Relaxed structures: C2/m Ni3Sn4(100) on P63/mmc InGaO3(10-12)

4 cells of Ni3Sn4(100) on 2 of InGaO3(10-12), with [01-1] along [1-210]; the film is strained by +4.5% and +0.9% in the plane and −2.1% along its normal. The learned potential PET-MAD placed the film on the substrate, for up to three pairs of terminations. DFT then relaxed up to 6 Å on each side of the interface, with the rest of the substrate held and the rest of the film rigid, and the same atoms of each slab alone.

The interface (28 Ga, 28 In, 24 Ni, 84 O and 32 Sn atoms), relaxed in r2SCAN+rVV10:
196
Lattice="-6.643 0 0 -3.3215 -13.3323 0 0 0 43.2" pbc="T T F"
O -8.321 -6.975 6.828
O -5 -6.975 6.828
O -8.3 -10.98 7.114
O -4.979 -10.98 7.114
O -6.647 -2.369 7.6
O -3.325 -2.369 7.6
Ga -6.64 -11.216 7.774
Ga -3.318 -11.216 7.774
In -6.658 -7.398 7.872
In -3.336 -7.398 7.872
In -4.984 -1.144 8.253
In -1.663 -1.144 8.253
O -6.644 -13.052 8.427
O -3.322 -13.052 8.427
Ga -6.643 -3.848 8.72
Ga -3.321 -3.848 8.72
O -6.645 -5.574 9.294
O -3.324 -5.574 9.294
O -6.642 -10.216 9.414
O -3.32 -10.216 9.414
O -8.299 -7.968 9.392
O -4.978 -7.968 9.392
O -4.981 -3.312 9.477
O -1.66 -3.312 9.477
Ga -8.302 -9.713 10.214
Ga -4.981 -9.713 10.214
O -4.981 -0.881 10.401
O -1.66 -0.881 10.401
In -6.642 -12.827 10.694
In -3.321 -12.827 10.694
In -4.984 -6.283 10.664
In -1.662 -6.283 10.664
O -8.302 -11.509 11.104
O -4.981 -11.509 11.104
Ga -4.982 -2.655 11.256
Ga -1.66 -2.655 11.256
O -8.304 -8.91 11.992
O -4.983 -8.91 11.992
O -6.643 -6.724 11.986
O -3.322 -6.724 11.986
O -4.982 -4.458 11.95
O -1.661 -4.458 11.95
O -6.642 -2.283 12.049
O -3.321 -2.283 12.049
O -6.643 -12.993 12.88
O -3.321 -12.993 12.88
Ga -6.643 -8.505 12.859
Ga -3.321 -8.505 12.859
In -8.304 -11.631 13.291
In -4.982 -11.631 13.291
In -6.643 -4.965 13.291
In -3.321 -4.965 13.291
O -6.643 -10.269 13.703
O -3.321 -10.269 13.703
Ga -6.643 -1.425 13.724
Ga -3.322 -1.425 13.724
O -6.643 -7.677 14.589
O -3.321 -7.677 14.589
O -4.982 -5.5 14.61
O -1.661 -5.5 14.61
O -6.643 -3.189 14.568
O -3.322 -3.189 14.568
O -4.982 -1.011 14.589
O -1.661 -1.011 14.589
O -8.304 -11.752 15.475
O -4.982 -11.752 15.475
Ga -8.304 -7.264 15.454
Ga -4.982 -7.264 15.454
In -6.643 -10.39 15.886
In -3.321 -10.39 15.886
In -4.982 -3.724 15.886
In -1.661 -3.724 15.886
O -8.304 -9.027 16.297
O -4.982 -9.027 16.297
Ga -4.982 -0.184 16.319
Ga -1.661 -0.184 16.319
O -6.643 -13.102 17.184
O -3.321 -13.102 17.184
O -4.982 -6.436 17.184
O -1.661 -6.436 17.184
O -6.643 -4.259 17.205
O -3.322 -4.259 17.205
O -4.982 -1.948 17.163
O -1.661 -1.948 17.163
Ga -6.643 -6.022 18.049
Ga -3.321 -6.022 18.049
O -6.643 -10.511 18.07
O -3.321 -10.511 18.07
In -8.304 -9.149 18.481
In -4.982 -9.149 18.481
In -6.643 -2.482 18.481
In -3.322 -2.482 18.481
Ga -6.643 -12.275 18.914
Ga -3.321 -12.275 18.914
O -6.643 -7.786 18.892
O -3.322 -7.786 18.892
O -6.652 -0.686 19.706
O -3.318 -0.691 19.72
O -8.302 -11.853 19.764
O -6.631 -5.196 19.779
O -3.307 -5.205 19.774
O -4.978 -3.013 19.767
O -1.667 -2.997 19.795
O -4.985 -11.903 19.86
Ga -4.959 -4.757 20.622
Ga -1.649 -4.738 20.636
O -8.303 -9.262 20.695
O -4.982 -9.267 20.706
In -4.983 -1.214 21.014
In -6.643 -7.873 21.06
In -3.315 -7.869 21.062
In -1.673 -1.155 21.058
Ga -8.31 -11.091 21.5
O -4.979 -6.541 21.484
O -1.657 -6.525 21.483
Ga -4.981 -11.097 21.576
O -6.664 -1.803 22.194
O -8.31 -12.847 22.335
O -6.655 -10.691 22.343
O -3.316 -10.661 22.338
O -4.895 -3.987 22.346
O -3.34 -1.73 22.301
O -1.628 -3.998 22.393
O -4.953 -12.866 22.607
Ga -6.552 -3.477 23.199
Ga -3.262 -3.395 23.242
O -6.677 -7.911 23.302
O -3.291 -7.861 23.326
In -4.98 -6.419 23.642
In -1.614 -6.361 23.653
In -6.481 -0.189 23.737
Ga -6.679 -9.667 23.891
Ga -3.322 -9.624 23.886
In -3.345 -0.177 23.896
O -6.595 -5.184 24.12
O -3.325 -5.152 24.115
O -4.973 -9.997 24.586
O -6.097 -2.292 24.564
O -8.352 -10.088 24.671
O -2.949 -2.328 24.765
Ni -8.059 -12.326 25.75
Ni -3.031 -5.577 25.956
Ni -5.404 -9.001 26.144
Ni -6.967 -2.31 26.111
Sn -2.645 -3.177 26.62
Sn -3.619 -13.115 26.713
Sn -5.23 -6.553 26.773
Sn -7.627 -9.914 26.853
Sn -8.265 -6.755 27.596
Sn -3.366 -0.025 27.59
Sn -4.096 -10.027 27.937
Sn -5.776 -3.411 27.873
Ni -8.696 -11.725 28.296
Ni -3.723 -5.009 28.346
Ni -1.276 -1.647 28.297
Ni -6.166 -8.359 28.461
Ni -4.544 -12.384 29.045
Ni -6.222 -5.72 29.041
Ni -3.69 -2.36 28.985
Ni -8.639 -9.049 29.118
Sn -6.592 -10.783 29.642
Sn -4.007 -7.319 29.61
Sn -1.62 -4.095 29.596
Sn -5.729 -0.724 29.565
Sn -7.135 -7.574 30.746
Sn -4.639 -4.255 30.748
Sn -2.161 -0.943 30.704
Sn -2.978 -10.951 30.757
Ni -5.348 -11.744 31.553
Ni -2.857 -8.411 31.553
Ni -7.009 -5.078 31.553
Ni -4.517 -1.745 31.553
Sn -7.692 -12.562 32.394
Sn -5.201 -9.229 32.394
Sn -2.71 -5.896 32.394
Sn -6.862 -2.563 32.394
Sn -4.188 -12.712 33.581
Sn -8.34 -9.379 33.581
Sn -5.849 -6.045 33.581
Sn -3.358 -2.712 33.581
Ni -6.227 -11.049 33.968
Ni -3.736 -7.716 33.968
Ni -1.244 -4.382 33.968
Ni -5.396 -1.049 33.968
Ni -8.7 -11.742 34.705
Ni -6.209 -8.409 34.705
Ni -3.718 -5.076 34.705
Ni -1.227 -1.743 34.705
Sn -4.113 -10.085 35.45
Sn -8.265 -6.752 35.45
Sn -5.774 -3.418 35.45
Sn -3.283 -0.086 35.45
Sn -7.096 -10.369 36.365
Sn -4.605 -7.036 36.365
Sn -2.114 -3.703 36.365
Sn -6.266 -0.37 36.365

The strained slab of C2/m Ni3Sn4(100) alone (24 Ni and 32 Sn atoms), relaxed in r2SCAN+rVV10:
56
Lattice="-6.643 0 0 -3.3215 -13.3323 0 0 0 24" pbc="T T F"
Ni -8.019 -12.13 6.885
Ni -5.53 -8.796 6.885
Ni -3.039 -5.466 6.884
Ni -0.549 -2.13 6.885
Sn -3.611 -13.055 7.433
Sn -7.763 -9.723 7.433
Sn -5.273 -6.389 7.433
Sn -2.781 -3.058 7.433
Sn -4.093 -10.033 8.441
Sn -8.245 -6.701 8.441
Sn -5.754 -3.367 8.44
Sn -3.261 -0.035 8.44
Ni -8.687 -11.648 9.213
Ni -6.195 -8.315 9.214
Ni -3.704 -4.982 9.214
Ni -1.213 -1.649 9.214
Ni -4.502 -12.363 9.804
Ni -8.654 -9.03 9.804
Ni -6.163 -5.697 9.804
Ni -3.672 -2.364 9.804
Sn -6.524 -10.706 10.312
Sn -4.033 -7.372 10.312
Sn -1.541 -4.039 10.312
Sn -5.693 -0.706 10.312
Sn -2.992 -10.878 11.499
Sn -7.144 -7.545 11.499
Sn -4.652 -4.212 11.499
Sn -2.161 -0.879 11.499
Ni -5.343 -11.704 12.291
Ni -2.852 -8.37 12.291
Ni -7.004 -5.037 12.291
Ni -4.513 -1.704 12.291
Sn -7.688 -12.522 13.132
Sn -5.197 -9.189 13.132
Sn -2.706 -5.856 13.132
Sn -6.858 -2.523 13.132
Sn -4.184 -12.671 14.319
Sn -8.336 -9.338 14.319
Sn -5.845 -6.005 14.319
Sn -3.353 -2.672 14.319
Ni -6.223 -11.008 14.706
Ni -3.731 -7.675 14.706
Ni -1.24 -4.342 14.706
Ni -5.392 -1.009 14.706
Ni -8.696 -11.702 15.443
Ni -6.205 -8.369 15.443
Ni -3.714 -5.036 15.443
Ni -1.223 -1.703 15.443
Sn -4.109 -10.044 16.188
Sn -8.261 -6.711 16.188
Sn -5.769 -3.378 16.188
Sn -3.278 -0.045 16.188
Sn -7.092 -10.329 17.103
Sn -4.601 -6.996 17.103
Sn -2.11 -3.663 17.103
Sn -6.261 -0.33 17.103

The interface (28 Ga, 28 In, 24 Ni, 84 O and 32 Sn atoms), relaxed in r2SCAN+rVV10:
196
Lattice="-6.643 0 0 -3.3215 -13.3323 0 0 0 43.2" pbc="T T F"
O -8.321 -6.975 6.815
O -5 -6.975 6.815
O -8.3 -10.98 7.101
O -4.979 -10.98 7.101
O -6.647 -2.369 7.587
O -3.325 -2.369 7.587
Ga -6.64 -11.216 7.761
Ga -3.318 -11.216 7.761
In -6.658 -7.398 7.859
In -3.336 -7.398 7.859
In -4.984 -1.144 8.24
In -1.663 -1.144 8.24
O -6.644 -13.052 8.414
O -3.322 -13.052 8.414
Ga -6.643 -3.848 8.707
Ga -3.321 -3.848 8.707
O -6.645 -5.574 9.281
O -3.324 -5.574 9.281
O -6.642 -10.216 9.401
O -3.32 -10.216 9.401
O -8.299 -7.968 9.379
O -4.978 -7.968 9.379
O -4.981 -3.312 9.464
O -1.66 -3.312 9.464
Ga -8.302 -9.713 10.201
Ga -4.981 -9.713 10.201
O -4.981 -0.881 10.389
O -1.66 -0.881 10.389
In -6.642 -12.827 10.682
In -3.321 -12.827 10.682
In -4.984 -6.283 10.651
In -1.662 -6.283 10.651
O -8.302 -11.509 11.091
O -4.981 -11.509 11.091
Ga -4.982 -2.655 11.243
Ga -1.66 -2.655 11.243
O -4.982 -4.458 11.937
O -1.661 -4.458 11.937
O -8.304 -8.91 11.979
O -4.983 -8.91 11.979
O -6.643 -6.724 11.973
O -3.322 -6.724 11.973
O -6.642 -2.283 12.036
O -3.321 -2.283 12.036
Ga -6.643 -8.505 12.846
Ga -3.321 -8.505 12.846
O -6.643 -12.993 12.867
O -3.321 -12.993 12.867
In -8.304 -11.631 13.279
In -4.982 -11.631 13.279
In -6.643 -4.965 13.279
In -3.321 -4.965 13.279
O -6.643 -10.269 13.69
O -3.321 -10.269 13.69
Ga -6.643 -1.425 13.711
Ga -3.322 -1.425 13.711
O -6.643 -7.677 14.576
O -3.321 -7.677 14.576
O -4.982 -5.5 14.597
O -1.661 -5.5 14.597
O -6.643 -3.189 14.555
O -3.322 -3.189 14.555
O -4.982 -1.011 14.576
O -1.661 -1.011 14.576
Ga -8.304 -7.264 15.441
Ga -4.982 -7.264 15.441
O -8.304 -11.752 15.462
O -4.982 -11.752 15.462
In -6.643 -10.39 15.874
In -3.321 -10.39 15.874
In -4.982 -3.724 15.874
In -1.661 -3.724 15.874
O -8.304 -9.027 16.285
O -4.982 -9.027 16.285
Ga -4.982 -0.184 16.306
Ga -1.661 -0.184 16.306
O -4.982 -1.948 17.15
O -1.661 -1.948 17.15
O -6.643 -13.102 17.171
O -3.321 -13.102 17.171
O -4.982 -6.436 17.171
O -1.661 -6.436 17.171
O -6.643 -4.259 17.192
O -3.322 -4.259 17.192
Ga -6.643 -6.022 18.036
Ga -3.321 -6.022 18.036
O -6.643 -10.511 18.057
O -3.321 -10.511 18.057
In -8.304 -9.149 18.468
In -4.982 -9.149 18.468
In -6.643 -2.482 18.468
In -3.322 -2.482 18.468
Ga -6.643 -12.275 18.901
Ga -3.321 -12.275 18.901
O -6.643 -7.786 18.88
O -3.322 -7.786 18.88
O -8.305 -11.818 19.736
O -4.981 -11.81 19.7
O -6.675 -5.202 19.763
O -3.325 -5.208 19.758
O -4.985 -3.008 19.773
O -1.659 -3.028 19.784
O -6.638 -0.722 19.785
O -3.31 -0.711 19.756
Ga -4.994 -4.764 20.555
O -8.306 -9.238 20.727
O -5.002 -9.236 20.724
Ga -1.691 -4.79 20.665
In -6.689 -7.798 21.066
In -3.315 -7.804 21.058
In -4.965 -1.259 21.06
In -1.65 -1.315 21.1
Ga -4.979 -11.044 21.436
O -5.011 -6.513 21.409
Ga -8.3 -11.013 21.468
O -1.682 -6.494 21.577
O -8.279 -12.791 22.212
O -4.909 -12.823 22.172
O -5.005 -3.98 22.282
O -1.708 -3.829 22.322
O -6.627 -10.748 22.445
O -3.336 -10.746 22.401
O -3.337 -1.707 22.453
O -6.584 -1.742 22.599
Ga -6.66 -3.541 23.081
O -3.448 -7.894 23.275
O -6.635 -7.828 23.348
Ga -3.396 -3.438 23.338
In -6.551 -13.116 23.525
In -5.009 -6.358 23.53
In -9.78 -13.159 23.649
Ga -6.659 -9.585 23.94
Ga -3.475 -9.629 23.88
In -1.783 -6.58 24.14
O -3.389 -5.196 24.073
O -6.658 -5.087 24.153
O -8.39 -9.847 24.58
O -4.845 -13.178 24.759
O -5.06 -9.927 24.799
O -8.059 -13.104 24.957
Sn -4.153 -2.505 25.925
Sn -6.503 -5.41 26.367
Sn -8.867 -8.996 26.546
Sn -4.886 -12.44 26.64
Ni -7.329 -13.292 26.804
Ni -4.611 -9.887 26.905
Ni -2.085 -6.516 26.868
Ni -6.302 -3.087 27.155
Sn -4.579 -7.274 27.628
Sn -2.17 -3.859 27.645
Sn -7.013 -10.649 27.814
Sn -6.21 -0.66 27.852
Sn -2.77 -0.835 28.892
Sn -3.492 -10.748 29.005
Sn -7.602 -7.448 28.969
Sn -5.112 -4.136 29.033
Ni -3.055 -5.818 29.245
Ni -8.104 -12.424 29.399
Ni -5.56 -9.069 29.367
Ni -0.667 -2.457 29.42
Ni -3.914 -13.154 30.205
Ni -7.981 -9.835 30.238
Ni -5.471 -6.497 30.188
Ni -3.022 -3.186 30.213
Sn -5.957 -11.495 30.678
Sn -3.434 -8.121 30.667
Sn -7.639 -4.835 30.658
Sn -5.157 -1.465 30.712
Sn -8.995 -11.695 31.86
Sn -6.504 -8.361 31.86
Sn -4.013 -5.029 31.86
Sn -1.521 -1.695 31.86
Ni -4.714 -12.507 32.642
Ni -8.866 -9.174 32.642
Ni -6.375 -5.841 32.642
Ni -3.884 -2.507 32.642
Sn -7.065 -13.324 33.411
Sn -4.574 -9.991 33.411
Sn -2.083 -6.658 33.411
Sn -6.235 -3.325 33.411
Sn -7.759 -10.106 34.785
Sn -5.268 -6.773 34.785
Sn -2.777 -3.44 34.785
Sn -0.285 -0.107 34.785
Ni -5.648 -11.769 35.011
Ni -3.157 -8.436 35.011
Ni -7.309 -5.103 35.011
Ni -4.818 -1.77 35.011
Ni -8.083 -12.474 35.62
Ni -5.592 -9.14 35.62
Ni -3.101 -5.808 35.62
Ni -7.253 -2.474 35.62
Sn -3.64 -10.748 36.399
Sn -7.792 -7.414 36.399
Sn -5.301 -4.081 36.399
Sn -2.81 -0.748 36.399

The strained slab of C2/m Ni3Sn4(100) alone (24 Ni and 32 Sn atoms), relaxed in r2SCAN+rVV10:
56
Lattice="-6.643 0 0 -3.3215 -13.3323 0 0 0 24" pbc="T T F"
Sn -4.988 -12.127 6.952
Sn -2.496 -8.795 6.953
Sn -6.649 -5.461 6.952
Sn -4.157 -2.128 6.953
Ni -7.205 -13.066 7.795
Ni -4.713 -9.732 7.795
Ni -2.222 -6.399 7.795
Ni -6.374 -3.066 7.795
Sn -7.182 -10.475 8.398
Sn -4.691 -7.142 8.397
Sn -2.2 -3.809 8.398
Sn -6.352 -0.476 8.397
Sn -3.509 -10.769 9.66
Sn -7.66 -7.436 9.661
Sn -5.169 -4.103 9.66
Sn -2.678 -0.77 9.661
Ni -8.109 -12.388 10.076
Ni -5.618 -9.055 10.076
Ni -3.127 -5.721 10.076
Ni -0.636 -2.389 10.076
Ni -3.868 -13.139 10.905
Ni -8.02 -9.806 10.905
Ni -5.529 -6.473 10.905
Ni -3.038 -3.139 10.905
Sn -5.983 -11.437 11.358
Sn -3.492 -8.104 11.358
Sn -7.644 -4.77 11.358
Sn -5.152 -1.437 11.358
Sn -9.023 -11.655 12.545
Sn -6.532 -8.322 12.545
Sn -4.041 -4.989 12.545
Sn -1.55 -1.656 12.545
Ni -4.743 -12.467 13.327
Ni -8.895 -9.134 13.327
Ni -6.404 -5.801 13.327
Ni -3.912 -2.468 13.327
Sn -7.094 -13.285 14.096
Sn -4.603 -9.952 14.096
Sn -2.111 -6.619 14.096
Sn -6.263 -3.285 14.096
Sn -7.788 -10.067 15.47
Sn -5.296 -6.734 15.47
Sn -2.805 -3.401 15.47
Sn -0.314 -0.068 15.47
Ni -5.677 -11.73 15.696
Ni -3.186 -8.397 15.696
Ni -7.338 -5.064 15.696
Ni -4.846 -1.731 15.696
Ni -8.112 -12.434 16.305
Ni -5.62 -9.101 16.305
Ni -3.129 -5.768 16.305
Ni -0.638 -2.435 16.305
Sn -3.669 -10.708 17.084
Sn -7.821 -7.375 17.084
Sn -5.33 -4.042 17.084
Sn -2.839 -0.709 17.084

The interface (28 Ga, 28 In, 24 Ni, 84 O and 32 Sn atoms), relaxed in r2SCAN+rVV10:
196
Lattice="-6.643 0 0 -3.3215 -13.3323 0 0 0 43.2" pbc="T T F"
O -8.321 -6.975 6.711
O -5 -6.975 6.711
O -8.3 -10.98 6.997
O -4.979 -10.98 6.997
O -6.647 -2.369 7.483
O -3.325 -2.369 7.483
Ga -6.64 -11.216 7.657
Ga -3.318 -11.216 7.657
In -6.658 -7.398 7.755
In -3.336 -7.398 7.755
In -4.984 -1.144 8.136
In -1.663 -1.144 8.136
O -6.644 -13.052 8.31
O -3.322 -13.052 8.31
Ga -6.643 -3.848 8.604
Ga -3.321 -3.848 8.604
O -6.645 -5.574 9.178
O -3.324 -5.574 9.178
O -6.642 -10.216 9.298
O -3.32 -10.216 9.298
O -8.299 -7.968 9.275
O -4.978 -7.968 9.275
O -4.981 -3.312 9.361
O -1.66 -3.312 9.361
Ga -8.302 -9.713 10.097
Ga -4.981 -9.713 10.097
O -4.981 -0.881 10.285
O -1.66 -0.881 10.285
In -4.984 -6.283 10.548
In -1.662 -6.283 10.548
In -6.642 -12.827 10.578
In -3.321 -12.827 10.578
O -8.302 -11.509 10.987
O -4.981 -11.509 10.987
Ga -4.982 -2.655 11.139
Ga -1.66 -2.655 11.139
O -4.982 -4.458 11.834
O -1.661 -4.458 11.834
O -8.304 -8.91 11.875
O -4.983 -8.91 11.875
O -6.643 -6.724 11.87
O -3.322 -6.724 11.87
O -6.642 -2.283 11.933
O -3.321 -2.283 11.933
Ga -6.643 -8.505 12.742
Ga -3.321 -8.505 12.742
O -6.643 -12.993 12.764
O -3.321 -12.993 12.764
In -8.304 -11.631 13.175
In -4.982 -11.631 13.175
In -6.643 -4.965 13.175
In -3.321 -4.965 13.175
O -6.643 -10.269 13.586
O -3.321 -10.269 13.586
Ga -6.643 -1.425 13.607
Ga -3.322 -1.425 13.607
O -6.643 -7.677 14.472
O -3.321 -7.677 14.472
O -4.982 -5.5 14.494
O -1.661 -5.5 14.494
O -6.643 -3.189 14.451
O -3.322 -3.189 14.451
O -4.982 -1.011 14.472
O -1.661 -1.011 14.472
Ga -8.304 -7.264 15.337
Ga -4.982 -7.264 15.337
O -8.304 -11.752 15.359
O -4.982 -11.752 15.359
In -6.643 -10.39 15.77
In -3.321 -10.39 15.77
In -4.982 -3.724 15.77
In -1.661 -3.724 15.77
O -8.304 -9.027 16.181
O -4.982 -9.027 16.181
Ga -4.982 -0.184 16.202
Ga -1.661 -0.184 16.202
O -4.982 -1.948 17.046
O -1.661 -1.948 17.046
O -6.643 -13.102 17.067
O -3.321 -13.102 17.067
O -4.982 -6.436 17.067
O -1.661 -6.436 17.067
O -6.643 -4.259 17.088
O -3.322 -4.259 17.088
Ga -6.643 -6.022 17.932
Ga -3.321 -6.022 17.932
O -6.643 -10.511 17.953
O -3.321 -10.511 17.953
In -8.304 -9.149 18.365
In -4.982 -9.149 18.365
In -6.643 -2.482 18.365
In -3.322 -2.482 18.365
Ga -6.643 -12.275 18.797
Ga -3.321 -12.275 18.797
O -6.643 -7.786 18.776
O -3.322 -7.786 18.776
O -8.305 -11.818 19.635
O -4.98 -11.833 19.63
O -6.662 -5.193 19.627
O -3.321 -5.191 19.631
O -4.982 -3.025 19.677
O -1.661 -3.003 19.659
O -6.633 -0.723 19.688
O -3.339 -0.72 19.687
Ga -1.67 -4.796 20.43
Ga -4.996 -4.829 20.473
O -4.981 -9.26 20.624
O -8.303 -9.223 20.636
In -6.62 -7.803 20.987
In -3.351 -7.817 20.993
In -4.991 -1.293 20.998
In -1.668 -1.279 20.964
O -4.989 -6.51 21.34
Ga -8.303 -11.01 21.37
Ga -4.973 -11.028 21.38
O -1.661 -6.497 21.393
O -8.305 -12.809 22.129
O -4.981 -12.834 22.092
O -5.044 -3.899 22.137
O -1.682 -3.938 22.105
O -6.641 -10.729 22.327
O -3.308 -10.764 22.378
O -3.312 -1.782 22.462
O -6.693 -1.734 22.491
Ga -6.689 -3.53 22.936
Ga -3.36 -3.584 22.951
O -3.311 -7.898 23.217
O -6.656 -7.782 23.289
In -6.633 -13.124 23.469
In -3.322 -13.092 23.52
In -1.716 -6.414 23.57
Ga -6.656 -9.556 23.835
Ga -3.26 -9.618 23.92
O -3.318 -5.075 23.992
O -6.805 -4.906 24.174
In -4.988 -6.481 24.322
O -4.998 -9.986 24.562
O -8.232 -10.036 24.653
O -4.954 -0.287 24.669
O -5.002 -12.824 24.763
Sn -5.254 -11.373 26.301
Sn -7.145 -4.56 26.382
Sn -3.095 -7.804 26.484
Sn -4.653 -1.212 26.5
Ni -7.769 -9.543 26.767
Ni -5.212 -6.266 26.93
Ni -2.673 -2.854 27.028
Ni -3.399 -12.859 27.277
Ni -7.63 -6.864 27.615
Ni -5.113 -3.552 27.645
Ni -3.469 -10.214 27.72
Ni -2.603 -0.249 27.781
Sn -7.889 -11.801 27.929
Sn -5.637 -8.636 27.923
Sn -3.076 -5.193 27.964
Sn -0.545 -1.899 27.968
Sn -8.615 -8.716 29.254
Sn -6.106 -5.422 29.274
Sn -4.472 -12.022 29.401
Sn -3.628 -2.081 29.371
Ni -1.854 -6.181 30.031
Ni -6.019 -2.878 30.041
Ni -6.844 -12.82 30.069
Ni -4.395 -9.508 30.052
Sn -6.751 -10.309 30.857
Sn -4.214 -7.011 30.851
Sn -1.72 -3.691 30.862
Sn -5.867 -0.356 30.862
Sn -3.128 -10.544 32.024
Sn -7.28 -7.211 32.024
Sn -4.789 -3.878 32.024
Sn -2.298 -0.545 32.024
Ni -7.707 -12.191 32.525
Ni -5.216 -8.858 32.525
Ni -2.725 -5.525 32.525
Ni -6.877 -2.192 32.525
Ni -3.483 -12.923 33.256
Ni -7.635 -9.59 33.256
Ni -5.144 -6.257 33.256
Ni -2.652 -2.924 33.256
Sn -5.583 -11.227 33.78
Sn -3.092 -7.894 33.78
Sn -7.244 -4.561 33.78
Sn -4.753 -1.228 33.78
Sn -8.562 -11.497 34.997
Sn -6.071 -8.164 34.997
Sn -3.58 -4.831 34.997
Sn -1.089 -1.498 34.997
Ni -4.349 -12.269 35.615
Ni -8.501 -8.936 35.615
Ni -6.009 -5.603 35.615
Ni -3.518 -2.269 35.615
Sn -6.553 -13.219 36.469
Sn -4.062 -9.886 36.469
Sn -8.214 -6.553 36.469
Sn -5.723 -3.22 36.469

The strained slab of C2/m Ni3Sn4(100) alone (24 Ni and 32 Sn atoms), relaxed in r2SCAN+rVV10:
56
Lattice="-6.643 0 0 -3.3215 -13.3323 0 0 0 24" pbc="T T F"
Sn -5.451 -11.274 7.021
Sn -2.961 -7.94 7.022
Sn -7.111 -4.609 7.021
Sn -4.621 -1.274 7.021
Ni -3.491 -12.866 7.718
Ni -7.644 -9.532 7.717
Ni -5.151 -6.2 7.718
Ni -2.661 -2.865 7.718
Ni -3.433 -10.236 8.313
Ni -7.585 -6.902 8.313
Ni -5.093 -3.57 8.313
Ni -2.602 -0.236 8.313
Sn -7.987 -11.894 8.551
Sn -5.497 -8.562 8.551
Sn -3.004 -5.228 8.551
Sn -0.514 -1.896 8.551
Sn -4.48 -12.037 9.945
Sn -8.632 -8.704 9.946
Sn -6.14 -5.371 9.945
Sn -3.649 -2.038 9.946
Ni -6.856 -12.843 10.663
Ni -4.365 -9.51 10.663
Ni -1.874 -6.177 10.663
Ni -6.026 -2.844 10.663
Sn -6.731 -10.329 11.466
Sn -4.239 -6.995 11.466
Sn -1.748 -3.662 11.466
Sn -5.9 -0.329 11.466
Sn -3.145 -10.534 12.637
Sn -7.297 -7.201 12.637
Sn -4.806 -3.868 12.637
Sn -2.315 -0.535 12.637
Ni -7.724 -12.181 13.138
Ni -5.233 -8.848 13.138
Ni -2.742 -5.515 13.138
Ni -6.894 -2.182 13.138
Ni -3.5 -12.913 13.869
Ni -7.652 -9.58 13.869
Ni -5.161 -6.247 13.869
Ni -2.67 -2.913 13.869
Sn -5.601 -11.217 14.394
Sn -3.11 -7.884 14.394
Sn -7.261 -4.551 14.394
Sn -4.77 -1.218 14.394
Sn -8.579 -11.486 15.611
Sn -6.088 -8.153 15.611
Sn -3.597 -4.82 15.611
Sn -1.106 -1.487 15.611
Ni -4.366 -12.258 16.228
Ni -8.518 -8.925 16.228
Ni -6.027 -5.592 16.228
Ni -3.535 -2.259 16.228
Sn -6.571 -13.209 17.082
Sn -4.079 -9.876 17.082
Sn -8.231 -6.543 17.082
Sn -5.74 -3.21 17.082
